Relaxed structures from a DFT study of PH3 adsorbed on amorphous SiO2 with 2.1 OSiMe3 and 2.1 OH per nm²

They can include metastable forms and reference structures, such as a clean host or a free molecule. Learned potentials proposed many of the starting structures, and made any amorphous part.

A slab (C9H39O60PSi32), relaxed in r2SCAN+rVV10 with the first 34 atoms held:
141
Lattice="12.0481 0 0 -0.1842 12.0409 0 0 0 31" pbc="T T F"
H 6.495 8.504 5
H 1.397 2.37 5.221
H 5.891 4.253 5.189
H 11.44 11.547 5.236
O 0.269 11.591 5.618
O 0.771 2.226 5.933
O 8.161 3.645 6.092
H 10.633 4.226 6.212
Si 6.606 3.958 6.436
Si 6.571 8.685 6.449
Si 0.771 0.764 6.654
O 7.192 10.182 6.744
H 2.94 4.14 6.884
Si 9.444 3.98 7.027
O 5.941 2.668 7.147
O 7.549 7.546 7.092
O 5.076 8.57 7.086
O 2.237 0.405 7.21
O 6.488 5.182 7.481
O 9.145 0.083 7.704
O 11.695 0.874 7.784
O 9.067 5.368 7.81
O 3.884 10.753 7.875
O 9.703 2.679 7.951
Si 7.654 6.183 7.968
Si 7.948 10.878 8
Si 3.326 0.06 8.346
Si 10.2 1.178 8.301
Si 4.285 9.267 8.312
O 8.806 9.659 8.647
O 2.967 8.441 8.835
O 6.863 11.426 9.101
O 5.329 9.28 9.562
O 2.308 11.819 9.685
Si 3.015 4.296 8.331
O 3.018 5.893 8.457
O 4.473 1.162 8.66
Si 5.365 2.513 8.666
O 4.385 3.744 8.99
O 1.806 3.6 9.159
O 7.317 6.442 9.527
Si 2.852 7.018 9.573
O 6.538 2.611 9.798
O 10.341 1.097 9.907
Si 9.203 9.474 10.21
O 1.413 6.78 10.281
O 10.681 10.027 10.475
O 11.74 3.262 10.567
O 4.142 7.024 10.573
Si 1.308 3.318 10.679
O 9.013 7.965 10.719
Si 7.102 11.477 10.701
O 9.044 3.164 10.79
Si 10.46 2.354 10.937
Si 4.969 8.394 10.91
Si 7.607 2.429 11.005
Si 7.669 7.08 10.963
Si 2.01 0.295 11.137
O 7.939 0.849 11.078
O 8.177 10.352 11.104
O 1.979 1.927 11.219
O 0.322 11.83 11.371
O 6.413 7.984 11.506
O 1.71 4.577 11.65
O 5.849 11.264 11.699
Si 1.177 6.122 11.755
O 3.966 9.243 11.85
Si 11.405 10.619 11.792
O 7.973 6.003 12.11
O 0.227 9.37 12.334
O 2.764 11.625 12.26
O 10.725 1.831 12.434
O 11.719 6.137 12.353
O 7.095 2.77 12.506
O 1.95 7.2 12.713
O 10.312 11.256 12.834
Si 3.359 10.273 12.941
Si 1.14 8.482 13.342
H 7.96 10.244 13.342
Si 5.949 11.22 13.345
Si 10.293 0.71 13.51
H 4.332 3.405 13.695
Si 8.323 6.219 13.698
Si 7.337 1.847 13.84
O 9.725 7.042 13.797
O 7.134 10.227 13.843
O 6.222 0.687 13.879
O 8.754 1.063 13.899
H 5.235 4.909 13.926
Si 11.255 6.548 13.884
O 2.263 9.516 13.869
O 4.56 10.666 13.933
H 7.009 7.976 14.248
C 4.651 4.14 14.439
O 8.608 4.818 14.405
O 0.107 7.831 14.397
O 7.148 7.043 14.45
H 7.948 4.184 14.729
O 11.197 0.775 14.828
H 3.753 4.626 14.83
H 4.494 7.809 14.769
O 11.519 5.324 14.868
O 7.074 2.782 15.13
H 10.586 9.678 15.2
H 1.352 11.019 15.655
H 4.409 1.197 15.818
Si 5.63 3.352 15.811
H 9.136 10.513 15.774
H 0.687 2.772 15.851
C 10.189 10.312 15.994
H 1.918 4.005 16.145
P 4.003 7.642 16.087
Si 11.15 11.893 16.215
H 3.768 9.026 16.277
C 0.967 3.603 16.502
Si 11.71 4.93 16.468
C 0.912 11.577 16.484
H 1.647 0.475 16.586
C 4.723 1.921 16.573
H 9.69 3.496 16.574
H 6.673 5.438 16.624
H 5.296 7.686 16.667
H 10.219 9.73 16.92
H 1.169 6.818 17.029
H 3.828 2.278 17.088
C 10.082 4.34 17.143
C 6.169 4.585 17.086
H 9.342 5.142 17.093
H 5.345 1.399 17.304
H 11.529 7.247 17.316
H 9.562 1.068 17.443
C 0.215 6.442 17.403
H 1.073 10.994 17.395
H 1.127 3.213 17.511
C 10.608 0.812 17.632
H 5.306 4.969 17.636
H 11.151 1.74 17.815
H 6.855 4.13 17.804
H 10.18 4.035 18.188
H 10.645 0.215 18.547
H 0.335 6.214 18.466

A slab (C9H39O60PSi32), relaxed in r2SCAN+rVV10 with the first 34 atoms held:
141
Lattice="12.0481 0 0 -0.1842 12.0409 0 0 0 31" pbc="T T F"
H 6.495 8.504 5
H 1.397 2.37 5.221
H 5.891 4.253 5.189
H 11.44 11.547 5.236
O 0.269 11.591 5.618
O 0.771 2.226 5.933
O 8.161 3.645 6.092
H 10.633 4.226 6.212
Si 6.606 3.958 6.436
Si 6.571 8.685 6.449
Si 0.771 0.764 6.654
O 7.192 10.182 6.744
H 2.94 4.14 6.884
Si 9.444 3.98 7.027
O 5.941 2.668 7.147
O 7.549 7.546 7.092
O 5.076 8.57 7.086
O 2.237 0.405 7.21
O 6.488 5.182 7.481
O 9.145 0.083 7.704
O 11.695 0.874 7.784
O 9.067 5.368 7.81
O 3.884 10.753 7.875
O 9.703 2.679 7.951
Si 7.654 6.183 7.968
Si 7.948 10.878 8
Si 3.326 0.06 8.346
Si 10.2 1.178 8.301
Si 4.285 9.267 8.312
O 8.806 9.659 8.647
O 2.967 8.441 8.835
O 6.863 11.426 9.101
O 5.329 9.28 9.562
O 2.308 11.819 9.685
Si 3.014 4.296 8.331
O 3.025 5.893 8.452
O 4.474 1.161 8.66
Si 5.365 2.513 8.667
O 4.382 3.741 8.991
O 1.802 3.608 9.162
O 7.32 6.44 9.529
Si 2.859 7.017 9.569
O 6.537 2.613 9.8
O 10.338 1.094 9.907
Si 9.204 9.471 10.209
O 1.418 6.781 10.274
O 10.685 10.019 10.46
O 11.736 3.257 10.572
O 4.146 7.022 10.571
Si 1.303 3.32 10.681
O 9.012 7.963 10.723
Si 7.101 11.475 10.702
O 9.042 3.16 10.802
Si 10.457 2.347 10.943
Si 4.97 8.393 10.91
Si 7.603 2.427 11.01
Si 7.67 7.077 10.967
Si 2.01 0.297 11.136
O 7.937 0.847 11.076
O 8.178 10.351 11.103
O 1.979 1.93 11.218
O 0.322 11.832 11.363
O 6.413 7.982 11.507
O 1.697 4.58 11.655
Si 1.172 6.128 11.745
O 5.849 11.265 11.703
O 3.963 9.243 11.845
Si 11.412 10.611 11.775
O 7.972 5.999 12.115
O 11.704 6.171 12.318
O 0.246 9.367 12.307
O 2.764 11.628 12.259
O 10.726 1.815 12.437
O 7.086 2.761 12.513
O 1.948 7.193 12.717
O 10.312 11.234 12.816
Si 3.358 10.274 12.937
Si 1.143 8.485 13.333
H 7.949 10.226 13.309
Si 5.949 11.215 13.35
Si 10.286 0.682 13.498
Si 8.328 6.202 13.704
Si 7.335 1.832 13.841
O 9.722 7.039 13.803
O 7.14 10.227 13.837
O 6.21 0.682 13.892
O 8.745 1.033 13.878
H 4.29 3.556 13.924
Si 11.256 6.56 13.858
O 2.262 9.518 13.867
O 4.559 10.656 13.933
H 5.285 5.003 14.153
H 7.02 7.948 14.309
O 8.639 4.801 14.402
O 0.096 7.848 14.382
O 7.145 7.004 14.467
C 4.702 4.238 14.673
H 7.986 4.156 14.718
O 11.179 0.726 14.825
O 11.563 5.322 14.811
H 4.298 7.691 14.975
O 7.114 2.766 15.138
H 3.865 4.75 15.155
H 10.477 9.661 15.21
H 0.463 2.588 15.657
H 1.892 3.619 15.702
H 9.029 10.514 15.764
H 1.243 10.886 15.758
H 4.458 1.225 15.904
Si 5.737 3.344 15.934
C 10.075 10.299 15.999
C 0.964 3.375 16.225
P 4.636 8.224 16.245
Si 11.064 11.861 16.229
Si 11.927 4.878 16.364
H 3.312 8.667 16.501
H 1.576 0.376 16.624
H 1.714 6.518 16.643
C 0.808 11.496 16.553
C 4.831 1.902 16.676
H 9.77 3.738 16.744
H 6.862 5.376 16.775
H 4.433 6.981 16.901
H 10.083 9.716 16.925
H 1.228 2.975 17.208
C 6.395 4.499 17.229
C 10.33 4.528 17.249
C 0.8 6.271 17.19
H 0.195 7.18 17.242
H 9.476 1.127 17.347
H 5.475 1.327 17.345
H 3.975 2.255 17.256
H 9.698 5.42 17.258
H 0.93 10.949 17.492
C 10.501 0.837 17.595
H 11.07 1.749 17.779
H 7.139 4.003 17.856
H 5.59 4.85 17.878
H 1.085 5.998 18.21
H 10.498 4.223 18.285
H 10.468 0.265 18.526

A slab (C9H39O60PSi32), relaxed in r2SCAN+rVV10 with the first 34 atoms held:
141
Lattice="12.0481 0 0 -0.1842 12.0409 0 0 0 31" pbc="T T F"
H 6.495 8.504 5
H 1.397 2.37 5.221
H 5.891 4.253 5.189
H 11.44 11.547 5.236
O 0.269 11.591 5.618
O 0.771 2.226 5.933
O 8.161 3.645 6.092
H 10.633 4.226 6.212
Si 6.606 3.958 6.436
Si 6.571 8.685 6.449
Si 0.771 0.764 6.654
O 7.192 10.182 6.744
H 2.94 4.14 6.884
Si 9.444 3.98 7.027
O 5.941 2.668 7.147
O 7.549 7.546 7.092
O 5.076 8.57 7.086
O 2.237 0.405 7.21
O 6.488 5.182 7.481
O 9.145 0.083 7.704
O 11.695 0.874 7.784
O 9.067 5.368 7.81
O 3.884 10.753 7.875
O 9.703 2.679 7.951
Si 7.654 6.183 7.968
Si 7.948 10.878 8
Si 3.326 0.06 8.346
Si 10.2 1.178 8.301
Si 4.285 9.267 8.312
O 8.806 9.659 8.647
O 2.967 8.441 8.835
O 6.863 11.426 9.101
O 5.329 9.28 9.562
O 2.308 11.819 9.685
Si 3.014 4.296 8.332
O 3.023 5.893 8.454
O 4.474 1.161 8.66
Si 5.365 2.513 8.667
O 4.382 3.742 8.991
O 1.802 3.607 9.162
O 7.32 6.44 9.529
Si 2.858 7.018 9.57
O 6.536 2.613 9.802
O 10.338 1.095 9.907
Si 9.204 9.471 10.209
O 1.418 6.782 10.277
O 10.685 10.021 10.46
O 11.735 3.257 10.572
O 4.146 7.022 10.571
Si 1.303 3.32 10.681
O 9.013 7.963 10.722
Si 7.101 11.475 10.702
O 9.041 3.16 10.802
Si 10.457 2.348 10.942
Si 4.97 8.393 10.91
Si 7.603 2.427 11.011
Si 7.67 7.077 10.967
Si 2.011 0.297 11.136
O 7.937 0.847 11.077
O 8.179 10.351 11.103
O 1.979 1.93 11.218
O 0.323 11.831 11.366
O 6.413 7.983 11.507
O 1.697 4.58 11.655
Si 1.172 6.128 11.748
O 5.85 11.263 11.704
O 3.962 9.243 11.845
Si 11.413 10.611 11.776
O 7.973 6 12.115
O 11.705 6.168 12.324
O 0.244 9.365 12.308
O 2.767 11.629 12.259
O 10.726 1.815 12.436
O 7.088 2.76 12.514
O 1.949 7.193 12.719
O 10.313 11.234 12.818
Si 3.358 10.274 12.937
Si 1.143 8.486 13.335
H 7.952 10.227 13.315
Si 5.95 11.214 13.351
Si 10.288 0.684 13.499
Si 8.327 6.204 13.704
Si 7.337 1.831 13.843
O 9.721 7.04 13.805
O 7.141 10.225 13.839
O 6.213 0.68 13.893
O 8.747 1.034 13.881
H 4.289 3.542 13.923
Si 11.255 6.562 13.863
O 2.261 9.521 13.867
O 4.56 10.655 13.934
H 5.283 4.99 14.148
H 7.015 7.949 14.306
O 8.636 4.803 14.403
O 0.096 7.85 14.384
O 7.143 7.006 14.465
C 4.7 4.227 14.67
H 7.983 4.158 14.717
O 11.183 0.732 14.824
O 11.56 5.326 14.82
H 4.285 7.675 14.976
O 7.115 2.764 15.14
H 3.861 4.74 15.149
H 10.493 9.665 15.219
H 0.467 2.605 15.683
H 1.891 3.642 15.752
H 9.041 10.514 15.766
H 1.254 10.907 15.765
H 4.464 1.215 15.908
Si 5.735 3.338 15.934
C 10.088 10.305 16.005
P 4.617 8.211 16.248
Si 11.069 11.871 16.231
C 0.955 3.394 16.259
Si 11.909 4.891 16.38
H 3.292 8.659 16.493
H 1.578 0.399 16.629
C 0.815 11.517 16.558
C 4.834 1.895 16.678
H 9.754 3.741 16.743
H 1.684 6.542 16.676
H 6.85 5.377 16.776
H 4.404 6.97 16.906
H 10.096 9.725 16.932
H 1.205 2.994 17.246
C 6.387 4.497 17.229
C 10.305 4.535 17.25
C 0.764 6.294 17.211
H 0.154 7.2 17.248
H 9.474 1.133 17.341
H 3.975 2.246 17.256
H 9.669 5.424 17.251
H 5.478 1.324 17.35
H 0.938 10.971 17.498
C 10.498 0.847 17.593
H 11.063 1.761 17.78
H 7.134 4.004 17.856
H 5.58 4.844 17.878
H 1.034 6.028 18.236
H 10.467 4.235 18.288
H 10.464 0.276 18.524

A slab (C9H39O60PSi32), relaxed in r2SCAN+rVV10 with the first 34 atoms held:
141
Lattice="12.0481 0 0 -0.1842 12.0409 0 0 0 31" pbc="T T F"
H 6.495 8.504 5
H 1.397 2.37 5.221
H 5.891 4.253 5.189
H 11.44 11.547 5.236
O 0.269 11.591 5.618
O 0.771 2.226 5.933
O 8.161 3.645 6.092
H 10.633 4.226 6.212
Si 6.606 3.958 6.436
Si 6.571 8.685 6.449
Si 0.771 0.764 6.654
O 7.192 10.182 6.744
H 2.94 4.14 6.884
Si 9.444 3.98 7.027
O 5.941 2.668 7.147
O 7.549 7.546 7.092
O 5.076 8.57 7.086
O 2.237 0.405 7.21
O 6.488 5.182 7.481
O 9.145 0.083 7.704
O 11.695 0.874 7.784
O 9.067 5.368 7.81
O 3.884 10.753 7.875
O 9.703 2.679 7.951
Si 7.654 6.183 7.968
Si 7.948 10.878 8
Si 3.326 0.06 8.346
Si 10.2 1.178 8.301
Si 4.285 9.267 8.312
O 8.806 9.659 8.647
O 2.967 8.441 8.835
O 6.863 11.426 9.101
O 5.329 9.28 9.562
O 2.308 11.819 9.685
Si 3.015 4.296 8.332
O 3.023 5.893 8.454
O 4.474 1.161 8.66
Si 5.366 2.513 8.667
O 4.383 3.742 8.991
O 1.804 3.606 9.162
O 7.319 6.439 9.529
Si 2.857 7.018 9.571
O 6.537 2.614 9.802
O 10.339 1.094 9.907
Si 9.203 9.472 10.209
O 1.417 6.782 10.277
O 10.684 10.022 10.461
O 11.737 3.257 10.57
O 4.145 7.024 10.572
Si 1.305 3.319 10.681
O 9.012 7.964 10.721
Si 7.103 11.476 10.701
O 9.044 3.162 10.797
Si 10.458 2.348 10.94
Si 4.97 8.395 10.911
Si 7.606 2.429 11.009
Si 7.67 7.078 10.966
Si 2.011 0.296 11.137
O 7.938 0.849 11.077
O 8.179 10.352 11.103
O 1.979 1.929 11.219
O 0.323 11.83 11.366
O 6.414 7.984 11.506
O 1.699 4.579 11.654
Si 1.173 6.126 11.748
O 5.85 11.266 11.702
O 3.966 9.244 11.85
Si 11.411 10.611 11.777
O 7.971 6.004 12.118
O 11.706 6.164 12.326
O 0.24 9.363 12.31
O 2.765 11.627 12.259
O 10.725 1.818 12.435
O 7.098 2.767 12.514
O 1.949 7.194 12.717
O 10.313 11.237 12.82
Si 3.358 10.274 12.942
Si 1.142 8.485 13.334
H 7.96 10.249 13.348
Si 5.946 11.221 13.348
Si 10.29 0.687 13.499
Si 8.317 6.234 13.706
Si 7.341 1.837 13.843
O 9.722 7.053 13.798
O 7.131 10.226 13.844
O 6.215 0.688 13.887
O 8.749 1.033 13.883
H 4.314 3.533 13.886
Si 11.252 6.561 13.863
O 2.258 9.519 13.867
O 4.559 10.664 13.935
H 5.29 4.992 14.122
H 6.99 7.996 14.199
O 8.604 4.849 14.442
O 7.141 7.073 14.441
O 0.099 7.845 14.386
C 4.707 4.224 14.637
H 7.956 4.182 14.72
O 11.187 0.738 14.824
O 11.542 5.326 14.824
H 4.318 7.683 14.957
O 7.117 2.769 15.139
H 3.858 4.73 15.104
H 10.506 9.667 15.216
H 0.487 2.623 15.697
H 1.27 10.922 15.749
H 1.889 3.688 15.79
H 9.056 10.516 15.769
H 4.451 1.226 15.884
Si 5.729 3.347 15.921
C 10.104 10.307 16.004
Si 11.083 11.875 16.229
C 0.952 3.419 16.282
H 5.56 8.647 16.294
Si 11.874 4.895 16.39
P 4.417 7.811 16.366
H 3.517 8.908 16.409
C 0.831 11.525 16.548
H 1.59 0.41 16.622
C 4.818 1.905 16.656
H 9.732 3.708 16.721
H 1.624 6.564 16.74
H 6.884 5.356 16.765
H 10.116 9.726 16.931
H 3.957 2.259 17.229
C 6.37 4.505 17.217
C 10.266 4.506 17.238
H 9.616 5.385 17.238
C 0.684 6.314 17.239
H 0.065 7.214 17.244
H 5.456 1.333 17.334
H 1.195 3.022 17.271
H 9.488 1.126 17.354
H 0.959 10.975 17.484
C 10.515 0.843 17.598
H 11.077 1.758 17.784
H 5.55 4.904 17.818
H 7.071 3.999 17.884
H 10.422 4.201 18.276
H 0.919 6.06 18.276
H 10.49 0.268 18.527
